Relaxed point defects in Sc2OSe2 (C2/m)

Each is one defect in a periodic cell, named by the atoms that it adds and removes. Nearby atoms may have rearranged, and its site needn't be the most stable one. Unless it was free, the lattice is the bulk crystal's, which may come from another functional.

Se in place of one Sc atom (O10Sc19Se21, charge -2, atomic moments summing to 0.7 μB), relaxed in r2SCAN:
50
Lattice="5.9179 -8.1155 -0.014 8.1005 0 6.315 -9.6532 -2.7052 6.3571" pbc="T T T"
Sc 1.77 -2.714 0.709
Se 5.275 -5.384 1.732
Se -0.62 -2.771 1.747
Sc 5.138 -8.15 2
O 3.143 -8.132 2.237
O 2.971 -2.695 2.292
O 5.1 -8.138 3.893
O -0.9 -5.397 3.943
O 4.99 -2.669 3.948
Sc 3.259 -8.124 4.264
Sc -2.855 -5.386 4.253
Sc 8.898 -5.393 4.298
Sc 2.985 -2.726 4.301
Se 8.695 -8.111 4.497
Se 2.742 -5.436 4.453
Se -3.199 -2.713 4.473
Se 12.299 -8.092 5.539
Sc 0.322 -5.391 5.539
Se 6.32 -5.282 5.495
Se 0.397 -2.816 5.532
Sc -5.607 -2.731 5.544
Sc 6.244 -2.699 5.521
Se -5.499 -5.422 5.618
Se 0.379 -8.149 5.685
Se 7.166 -8.099 6.855
Se 3.72 -8.117 7.036
Sc 4.019 -5.482 6.958
Se -2.068 -5.383 6.999
Se 9.793 -5.424 6.974
Se -7.937 -2.702 6.997
Se 3.869 -2.708 6.98
Sc -1.899 -2.634 6.991
Sc -1.958 -8.079 7.074
Sc 9.965 -8.138 7.07
Se 1.589 -5.368 8.074
Se -4.36 -2.711 8.084
Sc 7.198 -5.56 8.198
Sc 1.281 -2.599 8.221
Sc 1.272 -8.081 8.326
Sc -4.675 -5.394 8.32
O 5.209 -5.509 8.569
O -0.711 -2.599 8.599
O -0.767 -8.098 8.661
Se 8.053 -8.141 9.066
O 1.269 -8.094 10.319
O 1.285 -2.777 10.283
Sc -0.694 -2.712 10.601
Se 4.924 -8.107 10.824
Se -0.977 -5.383 10.81
Sc 2.51 -8.131 11.877

Sc in place of one O atom (O9Sc21Se20, charge +1), relaxed in r2SCAN:
50
Lattice="5.9179 -8.1155 -0.014 8.1005 0 6.315 -9.6532 -2.7052 6.3571" pbc="T T T"
Sc 1.958 -2.693 0.622
Se -0.559 -2.679 1.51
Se 5.306 -5.377 1.802
Sc 5.044 -8 1.886
O 3.049 -2.689 2.276
O 3.099 -8.073 2.367
Sc -0.944 -2.87 3.932
O 5.087 -2.676 3.892
O -0.832 -4.946 3.955
Sc -2.966 -5.449 4.332
Sc 8.983 -5.398 4.3
Sc 3.125 -2.662 4.259
Sc 2.889 -8.052 4.367
Se 8.689 -8.102 4.542
Se 2.776 -5.359 4.518
Se -3.308 -2.691 4.593
Sc 6.266 -2.696 5.445
Se 0.418 -8.075 5.605
Se 12.286 -8.104 5.597
Se -5.429 -5.391 5.568
Se 6.355 -5.422 5.559
Sc 6.318 -8.082 5.686
Sc 0.37 -5.452 5.651
Sc -5.674 -2.663 5.767
Se 0.633 -2.665 5.852
Se 3.896 -8.095 6.958
Se -2.041 -5.368 7.003
Sc 4.011 -5.385 7.042
Se 9.804 -5.393 7.013
Se 3.938 -2.679 7.008
Sc -1.904 -8.09 7.084
Sc 9.966 -8.087 7.084
Se -7.975 -2.695 7.129
Sc -1.914 -2.681 7.249
Se 1.588 -5.382 8.134
Se 7.523 -8.102 8.176
Sc 7.225 -5.464 8.223
Se -4.347 -2.672 8.195
Sc 1.306 -8.091 8.336
Sc -4.587 -5.404 8.255
Sc 1.369 -2.718 8.498
O 5.238 -5.437 8.641
O -0.691 -8.095 8.663
O -0.655 -2.681 8.743
O 1.333 -8.093 10.327
O 1.312 -2.678 10.447
Se -0.942 -5.395 10.815
Sc -0.705 -2.68 10.752
Se 4.979 -8.103 10.865
Sc 2.526 -8.084 11.914

Sc in place of one O atom (O9Sc21Se20, charge +3), relaxed in r2SCAN:
50
Lattice="5.9179 -8.1155 -0.014 8.1005 0 6.315 -9.6532 -2.7052 6.3571" pbc="T T T"
Sc 1.934 -2.729 0.631
Se -0.561 -2.684 1.502
Se 5.314 -5.396 1.822
Sc 5.038 -8.014 1.861
O 3.049 -2.681 2.261
O 3.108 -8.056 2.355
Sc -0.931 -2.854 3.928
O 5.075 -2.708 3.89
O -0.843 -4.907 3.971
Sc 2.884 -8.02 4.345
Sc -2.96 -5.47 4.329
Sc 8.978 -5.405 4.297
Sc 3.122 -2.658 4.255
Se 8.681 -8.11 4.531
Se 2.745 -5.358 4.507
Se -3.312 -2.678 4.571
Sc 6.273 -2.702 5.421
Se 0.406 -8.073 5.606
Se 12.273 -8.112 5.587
Se -5.44 -5.385 5.575
Se 6.339 -5.429 5.562
Sc 6.362 -8.069 5.707
Sc 0.395 -5.425 5.658
Sc -5.662 -2.652 5.768
Se 0.618 -2.667 5.872
Se 3.916 -8.093 6.921
Se -2.019 -5.364 6.978
Se 9.818 -5.402 6.999
Se 3.948 -2.685 6.995
Sc -1.94 -8.076 7.118
Sc 9.955 -8.118 7.09
Sc 4.008 -5.38 7.062
Se -7.949 -2.693 7.128
Sc -1.922 -2.657 7.285
Se 1.594 -5.383 8.138
Se 7.529 -8.097 8.196
Sc 7.222 -5.472 8.235
Se -4.343 -2.679 8.211
Sc 1.301 -8.078 8.34
Sc -4.599 -5.404 8.258
Sc 1.381 -2.711 8.514
O 5.25 -5.44 8.642
O -0.691 -8.079 8.653
O -0.643 -2.664 8.749
O 1.326 -8.107 10.328
O 1.316 -2.691 10.466
Se -0.944 -5.396 10.812
Sc -0.699 -2.697 10.755
Se 4.966 -8.095 10.858
Sc 2.528 -8.115 11.895

Sc in place of one O atom (O9Sc21Se20, charge +5), loosely relaxed in r2SCAN:
50
Lattice="5.9179 -8.1155 -0.014 8.1005 0 6.315 -9.6532 -2.7052 6.3571" pbc="T T T"
Sc 1.935 -2.755 0.696
Sc 5.152 -7.918 1.51
Se -0.528 -2.622 1.698
Se 5.249 -5.39 1.86
O 3.077 -2.639 2.292
O 3.358 -8.283 2.401
O 5.095 -2.726 3.943
Sc 2.254 -7.839 4.004
O -0.909 -5.153 4.04
Sc -1.266 -1.946 4.022
Sc -2.928 -5.511 4.285
Se -3.506 -2.815 4.311
Sc 3.115 -2.707 4.269
Se 2.662 -5.37 4.442
Sc 8.934 -5.374 4.395
Se 8.718 -8.133 4.592
Se 12.254 -8.101 5.457
Sc 6.29 -2.761 5.473
Se 6.409 -5.466 5.619
Se -5.442 -5.384 5.645
Sc 0.287 -5.371 5.658
Se 0.558 -2.644 5.732
Se 0.314 -8.074 5.761
Sc -5.664 -2.689 5.77
Se 4.043 -8.26 6.045
Sc 6.717 -8.02 6.148
Sc 10.118 -8.204 7.035
Se -2.045 -5.358 7.035
Sc 4.063 -5.448 7.003
Se 3.951 -2.768 6.982
Se 9.847 -5.451 7.079
Se -7.918 -2.684 7.144
Sc -2.005 -8.052 7.174
Sc -1.877 -2.727 7.258
Se 1.679 -5.457 8.124
Se -4.281 -2.615 8.184
Sc -4.577 -5.347 8.306
Sc 1.159 -8.083 8.42
Sc 7.28 -5.357 8.382
Se 7.877 -8.116 8.497
Sc 1.432 -2.819 8.516
O 5.275 -5.58 8.579
O -0.787 -8.095 8.745
O -0.589 -2.644 8.699
O 1.266 -8.094 10.384
O 1.314 -2.715 10.461
Sc -0.681 -2.692 10.712
Se 4.938 -8.128 10.869
Se -0.934 -5.39 10.879
Sc 2.512 -8.038 11.898

Sc in place of one O atom (O9Sc21Se20, charge +2, atomic moments summing to 0.7 μB), relaxed in r2SCAN:
50
Lattice="5.9179 -8.1155 -0.014 8.1005 0 6.315 -9.6532 -2.7052 6.3571" pbc="T T T"
Sc 1.952 -2.702 0.623
Se -0.557 -2.684 1.508
Se 5.313 -5.382 1.808
Sc 5.04 -8.002 1.874
O 3.053 -2.683 2.267
O 3.103 -8.062 2.362
Sc -0.937 -2.869 3.931
O 5.083 -2.691 3.892
O -0.837 -4.931 3.961
Sc -2.964 -5.46 4.329
Sc 8.981 -5.402 4.299
Sc 3.126 -2.662 4.257
Sc 2.884 -8.037 4.357
Se 8.681 -8.106 4.538
Se 2.76 -5.356 4.516
Se -3.308 -2.685 4.588
Sc 6.271 -2.695 5.433
Se 0.416 -8.077 5.606
Se 12.279 -8.108 5.592
Se -5.427 -5.392 5.57
Se 6.35 -5.419 5.561
Sc 6.338 -8.07 5.697
Sc 0.38 -5.446 5.654
Sc -5.671 -2.661 5.769
Se 0.627 -2.664 5.861
Se 3.904 -8.097 6.938
Se -2.035 -5.366 6.991
Sc 4.009 -5.384 7.049
Se 9.807 -5.396 7.005
Se 3.943 -2.68 7.002
Sc -1.917 -8.088 7.099
Sc 9.961 -8.098 7.088
Se -7.967 -2.692 7.13
Sc -1.918 -2.674 7.265
Se 1.594 -5.383 8.136
Se 7.53 -8.101 8.185
Sc 7.22 -5.471 8.226
Se -4.341 -2.675 8.198
Sc 1.303 -8.086 8.339
Sc -4.592 -5.405 8.256
Sc 1.373 -2.714 8.506
O 5.242 -5.44 8.639
O -0.689 -8.088 8.659
O -0.65 -2.672 8.744
O 1.329 -8.101 10.329
O 1.31 -2.686 10.456
Se -0.947 -5.395 10.811
Sc -0.704 -2.687 10.753
Se 4.968 -8.099 10.865
Sc 2.524 -8.096 11.908

Sc in place of one O atom (O9Sc21Se20, charge +4, atomic moments summing to 0.5 μB), relaxed in r2SCAN:
50
Lattice="5.9179 -8.1155 -0.014 8.1005 0 6.315 -9.6532 -2.7052 6.3571" pbc="T T T"
Sc 1.932 -2.734 0.639
Se -0.561 -2.663 1.515
Sc 5.052 -7.988 1.757
Se 5.296 -5.397 1.826
O 3.051 -2.673 2.261
O 3.151 -8.08 2.363
Sc -0.947 -2.919 3.931
O 5.075 -2.709 3.892
O -0.847 -4.928 3.976
Sc 2.757 -7.981 4.32
Sc -2.981 -5.496 4.322
Sc 8.97 -5.394 4.299
Sc 3.12 -2.658 4.253
Se 8.689 -8.111 4.535
Se 2.728 -5.361 4.496
Se -3.318 -2.657 4.552
Sc 6.271 -2.71 5.418
Se 0.386 -8.069 5.613
Se 12.26 -8.105 5.564
Se -5.44 -5.381 5.576
Se 6.35 -5.429 5.571
Sc 0.391 -5.427 5.686
Sc 6.455 -8.042 5.843
Sc -5.665 -2.667 5.774
Se 0.614 -2.643 5.858
Se 3.922 -8.101 6.812
Se -2.027 -5.362 6.974
Se 9.822 -5.402 7.007
Se 3.95 -2.689 6.993
Sc -1.956 -8.069 7.128
Sc 9.981 -8.119 7.086
Sc 4.019 -5.38 7.055
Se -7.948 -2.689 7.132
Sc -1.919 -2.659 7.287
Se 1.605 -5.392 8.138
Sc 7.233 -5.47 8.236
Se -4.339 -2.671 8.21
Sc 1.287 -8.086 8.349
Se 7.58 -8.097 8.257
Sc -4.6 -5.391 8.26
Sc 1.39 -2.735 8.521
O 5.259 -5.454 8.635
O -0.696 -8.085 8.653
O -0.632 -2.663 8.743
O 1.316 -8.101 10.33
O 1.319 -2.688 10.469
Sc -0.695 -2.7 10.749
Se -0.944 -5.394 10.82
Se 4.956 -8.101 10.86
Sc 2.519 -8.099 11.889

Sc in place of one Se atom (O10Sc21Se19, charge +3), relaxed in r2SCAN:
50
Lattice="5.9179 -8.1155 -0.014 8.1005 0 6.315 -9.6532 -2.7052 6.3571" pbc="T T T"
Sc 1.799 -2.697 0.802
Se 5.298 -5.397 1.819
Se -0.609 -2.702 1.808
Sc 4.937 -8.126 1.993
O 2.971 -8.115 2.362
O 2.995 -2.132 2.472
Sc 8.954 -8.104 2.692
O 5.046 -8.132 3.981
O -0.879 -5.445 4.029
O 5.042 -2.766 4.009
Sc -2.866 -5.439 4.337
Sc 3.047 -8.137 4.372
Sc 8.964 -5.247 4.439
Sc 3.063 -2.859 4.448
Se 2.767 -5.445 4.503
Se -3.16 -2.726 4.514
Sc 6.301 -8.101 5.515
Sc -5.573 -2.704 5.475
Se 12.192 -8.111 5.558
Sc 0.361 -5.435 5.581
Se 6.415 -5.436 5.602
Se 0.497 -2.699 5.553
Sc 6.28 -2.726 5.587
Se 0.435 -8.138 5.742
Se -5.484 -5.391 5.759
Se -8.089 -2.698 6.933
Se 3.923 -8.132 7.018
Sc -1.811 -2.708 6.952
Se 3.911 -2.696 7.011
Sc -1.945 -8.099 7.13
Sc 9.936 -8.111 7.095
Se -2.013 -5.428 7.108
Sc 4.012 -5.44 7.089
Se 9.837 -5.39 7.058
Se 7.501 -8.122 8.021
Se 1.587 -5.428 8.136
Se -4.226 -2.698 8.143
Sc 7.214 -5.427 8.34
Sc 1.333 -2.701 8.272
Sc 1.367 -8.09 8.38
Sc -4.553 -5.426 8.384
O -0.686 -2.699 8.568
O 5.215 -5.421 8.658
O -0.739 -8.663 8.818
O 1.281 -2.689 10.283
O 1.296 -8.046 10.366
Sc -0.729 -2.664 10.524
Se 4.963 -8.12 10.908
Se -0.942 -5.362 10.89
Sc 2.537 -8.093 11.94

Sc in place of one Se atom (O10Sc21Se19, charge +5), relaxed in r2SCAN:
50
Lattice="5.9179 -8.1155 -0.014 8.1005 0 6.315 -9.6532 -2.7052 6.3571" pbc="T T T"
Sc 1.96 -2.771 0.574
Se 5.249 -5.344 1.79
Sc 4.873 -7.851 2.075
O 2.954 -2.217 2.298
O 2.944 -8.066 2.44
Sc 3.009 -0.024 2.395
O 4.941 -2.788 3.889
O 5.005 -8.169 4.019
O -0.901 -5.455 3.978
Sc -2.893 -5.482 4.313
Sc 2.963 -2.846 4.338
Sc 2.98 -8.179 4.43
Sc 8.887 -5.394 4.368
Se -3.157 -2.773 4.393
Se 2.748 -5.463 4.511
Se 8.606 -8.15 4.835
Sc -5.57 -2.738 5.336
Sc 6.069 -2.774 5.428
Sc 0.336 -5.492 5.533
Se 0.436 -2.762 5.502
Se -5.502 -5.462 5.616
Se 0.383 -8.202 5.665
Sc 6.097 -8.153 5.656
Se 12.172 -8.213 5.727
Se 6.336 -5.434 5.684
Se -8.289 -2.821 6.86
Sc -1.851 -2.797 6.881
Sc -2.005 -8.142 7.022
Se -2.055 -5.497 7.047
Se 3.898 -2.772 7.012
Se 3.821 -8.204 7.077
Sc 3.938 -5.477 7.095
Se 9.71 -5.358 7.105
Sc 9.867 -8.197 7.226
Se -4.244 -2.743 8.034
Se 1.49 -5.511 8.118
Se 7.414 -8.286 8.18
Sc 1.258 -2.852 8.235
Sc 1.297 -8.127 8.333
Sc 7.14 -5.754 8.334
Sc -4.591 -5.425 8.259
O -0.752 -2.819 8.508
O 5.164 -5.547 8.649
O -0.791 -8.692 8.686
O 1.191 -2.798 10.248
O 1.207 -8.151 10.34
Sc -0.819 -2.741 10.462
Se 4.867 -8.191 10.858
Se -1.08 -5.451 10.963
Sc 2.457 -8.215 11.884

Sc in place of one Se atom (O10Sc21Se19, charge +4, atomic moments summing to 0.4 μB), relaxed in r2SCAN:
50
Lattice="5.9179 -8.1155 -0.014 8.1005 0 6.315 -9.6532 -2.7052 6.3571" pbc="T T T"
Sc 1.798 -2.691 0.815
Se 5.297 -5.398 1.82
Se -0.617 -2.698 1.799
Sc 4.953 -8.124 2.016
O 2.988 -8.119 2.396
O 2.985 -2.12 2.496
Sc 8.969 -8.101 2.646
O 5.046 -8.142 4.003
O -0.878 -5.451 4.025
O 5.047 -2.796 3.998
Sc -2.867 -5.445 4.327
Sc 3.039 -8.171 4.398
Sc 8.98 -5.151 4.422
Sc 3.08 -2.959 4.42
Se 2.767 -5.486 4.499
Se -3.16 -2.737 4.511
Sc -5.579 -2.708 5.46
Se 0.512 -2.686 5.53
Sc 6.181 -8.099 5.616
Se 12.159 -8.107 5.556
Sc 0.356 -5.456 5.575
Se 6.438 -5.452 5.582
Sc 6.275 -2.714 5.58
Se 0.438 -8.143 5.755
Se -5.491 -5.386 5.771
Se -8.099 -2.698 6.931
Sc -1.813 -2.738 6.942
Se 3.91 -8.137 7.047
Se 9.825 -5.388 7.032
Se 3.905 -2.686 6.979
Sc -1.952 -8.104 7.132
Se -2.007 -5.432 7.107
Sc 4.014 -5.425 7.094
Sc 9.975 -8.101 7.153
Se 7.521 -8.124 8.007
Se 1.592 -5.426 8.131
Se -4.224 -2.696 8.147
Sc 7.222 -5.417 8.338
Sc 1.338 -2.708 8.26
Sc 1.378 -8.082 8.38
Sc -4.53 -5.43 8.372
O -0.68 -2.698 8.547
O 5.222 -5.413 8.647
O -0.749 -8.677 8.843
O 1.278 -2.677 10.27
O 1.298 -8.016 10.363
Sc -0.728 -2.632 10.501
Se 4.964 -8.113 10.91
Se -0.943 -5.319 10.888
Sc 2.539 -8.081 11.939
